Relaxed structures: F-43m AlP(110) on F-43m CdSe(110)

4 cells of AlP(110) on 3 of CdSe(110), with [1-10] along [1-1-2]; the film is strained by −3.1% and −3.1% in the plane and +2.1% along its normal. The learned potential PET-MAD placed the film on the substrate, for up to three pairs of terminations. DFT then relaxed up to 6 Å on each side of the interface, with the rest of the substrate held and the rest of the film rigid, and the same atoms of each slab alone.

The strained slab of F-43m AlP(110) alone (40 Al and 40 P atoms), relaxed in r2SCAN+rVV10:
80
Lattice="4.3211 6.1109 0 -8.6421 6.1109 0 0 0 32" pbc="T T F"
P -1.964 1.536 6.89
P -6.285 4.591 6.89
P 0.196 4.591 6.89
P -4.124 7.646 6.89
Al 0.052 2.402 7.525
Al -4.27 5.457 7.525
Al 2.212 5.458 7.525
Al -2.109 8.513 7.525
Al -2.851 2.162 8.989
Al -7.172 5.218 8.989
Al -0.69 5.218 8.989
Al -5.011 8.273 8.989
P -2.899 4.488 9.116
P -7.22 7.543 9.116
P -0.739 7.543 9.116
P -5.06 10.599 9.116
P -1.846 1.452 11.035
P -6.168 4.507 11.035
P 0.314 4.508 11.035
P -4.007 7.563 11.035
Al 0.364 2.18 11.088
Al -3.957 5.236 11.088
Al 2.525 5.236 11.088
Al -1.796 8.291 11.088
Al -2.865 2.171 13.04
P -2.901 4.489 13.04
Al -7.186 5.226 13.04
Al -0.705 5.226 13.04
P -7.222 7.545 13.04
P -0.741 7.545 13.04
Al -5.026 8.282 13.04
P -5.062 10.6 13.04
P -1.821 1.434 15.012
Al 0.375 2.171 15.012
P -6.142 4.489 15.012
P 0.339 4.489 15.012
Al -3.946 5.226 15.012
Al 2.536 5.226 15.012
P -3.982 7.545 15.012
Al -1.785 8.282 15.012
Al -2.865 2.171 16.984
P -2.901 4.489 16.984
Al -7.186 5.226 16.984
Al -0.705 5.226 16.984
P -7.222 7.545 16.984
P -0.741 7.545 16.984
Al -5.026 8.282 16.984
P -5.062 10.6 16.984
P -1.821 1.434 18.956
Al 0.375 2.171 18.956
P -6.142 4.489 18.956
P 0.339 4.489 18.956
Al -3.946 5.226 18.956
Al 2.536 5.226 18.956
P -3.982 7.545 18.956
Al -1.785 8.282 18.956
Al -2.881 2.186 20.896
P -2.923 4.507 20.948
Al -7.202 5.241 20.896
Al -0.72 5.241 20.896
P -7.245 7.563 20.948
P -0.763 7.563 20.948
Al -5.041 8.296 20.896
P -5.084 10.618 20.948
P -1.816 1.436 22.859
P -6.137 4.492 22.859
P 0.344 4.492 22.859
P -3.977 7.547 22.859
Al 0.387 2.171 22.986
Al -3.934 5.226 22.986
Al 2.547 5.226 22.986
Al -1.774 8.281 22.986
Al -3.197 2.414 24.437
Al -7.518 5.469 24.437
Al -1.036 5.469 24.437
Al -5.357 8.525 24.437
P -3.037 4.593 25.081
P -7.358 7.648 25.081
P -0.877 7.648 25.081
P -5.198 10.703 25.081
